Relaxed point defects in Ge2I2Te (R-3m)

Each is one defect in a periodic cell, named by the atoms that it adds and removes. Nearby atoms may have rearranged, and its site needn't be the most stable one. Unless it was free, the lattice is the bulk crystal's, which may come from another functional.

One interstitial H atom (Ge20HI20Te10, charge +1), relaxed in r2SCAN+rVV10:
51
Lattice="10.5285 -3.6472 0 -4.2114 2.4315 -10.3288 0 14.5888 0" pbc="T T T"
Te 6.289 -1.201 -10.317
Te 6.292 6.083 -10.303
Te -0.014 9.734 -10.304
Te 4.196 9.735 -10.292
Te -2.123 13.387 -10.306
Te 2.094 13.377 -10.323
Ge 2.107 1.224 -8.64
Ge 6.277 1.261 -8.63
Ge 4.182 4.828 -8.602
Ge -0.023 4.85 -8.615
Ge 6.259 8.358 -8.644
Ge -2.116 8.501 -8.597
Ge 2.064 8.593 -8.555
Ge -0.043 12.163 -8.606
Ge 4.127 12.232 -8.637
Ge -2.017 15.869 -8.594
I -2.123 3.675 -6.853
I 4.192 7.276 -6.852
I 4.146 0.033 -6.847
I 2.065 3.659 -6.849
I 6.278 3.654 -6.842
I -0.032 7.293 -6.841
I -2.132 10.935 -6.842
I 2.057 10.944 -6.824
I -0.038 14.617 -6.837
I 6.272 10.982 -6.676
H 6.288 12.181 -5.14
I 6.318 -1.24 -3.649
I 0.008 2.451 -3.483
I 4.207 2.455 -3.463
I 8.407 2.466 -3.459
I 2.098 6.093 -3.466
I 6.319 6.089 -3.466
I 0.005 9.733 -3.452
I 4.196 9.712 -3.456
I 8.445 9.71 -3.463
I 2.1 13.362 -3.471
Ge 0.011 4.806 -1.76
Ge 8.476 -2.498 -1.676
Ge 2.115 1.227 -1.7
Ge 6.332 1.387 -1.659
Ge 4.184 4.891 -1.705
Ge 8.415 4.906 -1.704
Ge 2.088 8.546 -1.684
Ge 6.31 8.479 -1.681
Ge 4.089 12.108 -1.701
Ge -0.034 12.17 -1.673
Te 4.19 0.004 -0.001
Te 8.402 0.006 -0.013
Te 2.081 3.657 0
Te 6.303 3.657 -0.005

One interstitial H atom (Ge20HI20Te10, charge -1), loosely relaxed in r2SCAN+rVV10:
51
Lattice="10.5285 -3.6472 0 -4.2114 2.4315 -10.3288 0 14.5888 0" pbc="T T T"
Te 6.311 6.096 -10.309
Te 4.231 9.725 -10.323
Te -2.132 13.353 -10.316
Ge 2.07 1.222 -8.688
Ge 6.307 1.239 -8.687
Ge -0.015 4.836 -8.701
Ge 4.198 4.834 -8.716
Ge -2.061 8.481 -8.707
Ge 2.095 8.473 -8.723
Ge 0.056 12.144 -8.687
Ge 4.165 12.192 -8.706
Ge -2.114 15.833 -8.715
Ge 6.344 8.553 -7.301
I 4.155 0.06 -6.916
I 2.042 3.591 -6.908
I 6.293 3.642 -6.904
I -2.085 3.707 -6.919
I -0.022 7.248 -6.914
I 2.156 10.954 -6.902
I -0.029 14.571 -6.905
I 3.914 7.116 -6.813
I -1.781 10.731 -6.776
I 6.3 11.365 -6.768
H 6.333 8.549 -5.685
I 4.228 2.43 -3.551
I 6.372 -1.162 -3.501
I 0.007 2.393 -3.543
I 8.456 2.466 -3.504
I 2.095 6.078 -3.47
I 6.342 6.063 -3.508
I 0.05 9.705 -3.455
I 4.16 9.72 -3.509
I 8.449 9.69 -3.516
I 2.111 13.349 -3.524
Ge 8.447 -2.401 -1.824
Ge 2.061 1.214 -1.8
Ge 6.307 1.16 -1.793
Ge 4.227 4.861 -1.778
Ge 8.455 4.854 -1.681
Ge 6.463 8.444 -1.658
Ge 2.135 8.555 -1.722
Ge 4.068 12.038 -1.665
Ge 0.021 12.138 -1.685
Ge -0.003 5.019 -1.633
Te 0.006 0.012 -0.058
Te 4.201 0.004 -0.075
Te 8.412 -0.015 -0.056
Te 2.107 3.634 -0.063
Te 6.318 3.648 -0.057
Te 6.315 10.943 -0.064
Te 4.218 7.279 -0.049

One interstitial H atom (Ge20HI20Te10, atomic moments summing to 0.7 μB), loosely relaxed in r2SCAN+rVV10:
51
Lattice="10.5285 -3.6472 0 -4.2114 2.4315 -10.3288 0 14.5888 0" pbc="T T T"
Te 4.215 2.407 -10.324
Te -4.189 9.742 -10.27
Te 4.208 9.719 -10.261
Te -2.098 13.369 -10.254
Te 2.135 13.39 -10.323
Te 6.298 13.376 -10.32
Te -0.005 2.444 -10.25
Te -2.105 6.075 -10.246
Te 2.104 6.088 -10.248
Te 0.012 9.725 -10.239
Ge 4.216 4.708 -8.669
Ge 0.138 12.269 -8.663
Ge -2.242 15.854 -8.658
Ge 2.085 1.155 -8.563
Ge 6.301 1.218 -8.612
Ge 4.198 12.163 -8.616
Ge -0.019 4.872 -8.524
Ge 2.131 8.523 -8.511
Ge 6.267 8.471 -8.483
Ge -2.118 8.573 -8.505
I 4.168 0.016 -6.828
I -2.124 3.648 -6.8
I 2.144 3.638 -6.836
I 6.297 3.601 -6.807
I -0.006 7.3 -6.762
I 4.2 7.341 -6.768
I -2.164 10.893 -6.795
I 2.088 10.968 -6.786
I 6.275 10.967 -6.792
I 0.046 14.594 -6.796
H 8.403 -2.468 -4.63
I 8.476 9.297 -3.569
I 6.008 -0.997 -3.55
I 0.313 2.578 -3.522
I 8.436 2.423 -3.41
I 4.238 2.479 -3.396
I 6.288 6.033 -3.401
I 2.152 6.128 -3.409
I 0.047 9.665 -3.397
I 4.239 9.764 -3.414
I 2.079 13.353 -3.414
Ge 8.408 -2.481 -3.013
Ge 2.144 1.247 -1.577
Ge 6.305 1.246 -1.605
Ge 8.43 4.841 -1.638
Ge 0.016 4.873 -1.604
Ge 4.246 4.882 -1.624
Ge 2.141 8.493 -1.636
Ge 6.312 8.484 -1.607
Ge 0.044 12.129 -1.62
Ge 4.16 12.172 -1.624
